Relaxed point defects in GeTe (R-3m)

Each is one defect in a periodic cell, named by the atoms that it adds and removes. Nearby atoms may have rearranged, and its site needn't be the most stable one. Unless it was free, the lattice is the bulk crystal's, which may come from another functional.

Sb in place of one Te atom (Ge32SbTe31), relaxed in r2SCAN:
64
Lattice="8.0513 -4.6484 -8.546 0 9.2968 -8.546 0 0 25.6381" pbc="T T T"
Te 6.036 3.485 -10.381
Te 6.036 1.163 -6.699
Te 4.025 4.646 -6.699
Ge 6.119 3.533 -5.285
Ge 6.038 -3.486 -5.215
Ge 4.032 0.004 -5.218
Ge 2.019 3.49 -5.218
Ge 0 6.972 -5.215
Ge 6.034 -1.154 -3.31
Ge 4.06 2.344 -3.343
Ge 2.017 5.803 -3.31
Te 4.026 -2.324 -1.834
Te 2.023 1.168 -1.842
Te 6.043 1.168 -1.839
Te 0 4.648 -1.834
Te 4.033 4.649 -1.839
Te 6.04 -1.16 1.847
Te 2.016 5.811 1.847
Te 2.012 -1.161 1.851
Te 0 2.323 1.851
Te 4.027 2.325 1.855
Ge 4.034 -2.329 3.318
Ge 2.013 1.162 3.331
Ge 6.038 1.154 3.328
Ge 0 4.658 3.318
Ge 4.019 4.652 3.328
Ge 6.048 -3.492 5.22
Ge 0 0 5.237
Ge 4.034 0 5.236
Ge 2.017 3.494 5.236
Ge 6.046 3.491 5.24
Ge 0 6.984 5.22
Te 2.015 -1.163 6.712
Te 6.041 -1.169 6.707
Te 0 2.327 6.712
Te 4.026 2.324 6.712
Te 2.008 5.816 6.707
Sb 0 0 10.266
Te 6.038 -3.486 10.399
Te 4.027 -0.003 10.393
Te 2.011 3.488 10.393
Te 6.04 3.487 10.397
Te 0 6.972 10.399
Ge 1.932 -1.115 11.807
Ge 0 2.231 11.807
Ge 6.032 -1.158 11.874
Ge 4.018 2.32 11.864
Ge 2.013 5.803 11.874
Ge 3.992 -2.305 13.749
Ge 0 4.609 13.749
Ge 2.003 1.156 13.766
Ge 6.034 1.155 13.782
Ge 4.017 4.648 13.782
Te 6.029 -3.481 15.25
Te 0 6.961 15.25
Te 0 0 15.252
Te 4.018 0.001 15.253
Te 2.01 3.48 15.253
Te 4.025 -2.324 18.947
Te 2.013 1.162 18.945
Te 0 4.647 18.947
Ge 0 0 20.417
Ge 2.005 -1.158 22.332
Ge 0 2.316 22.332
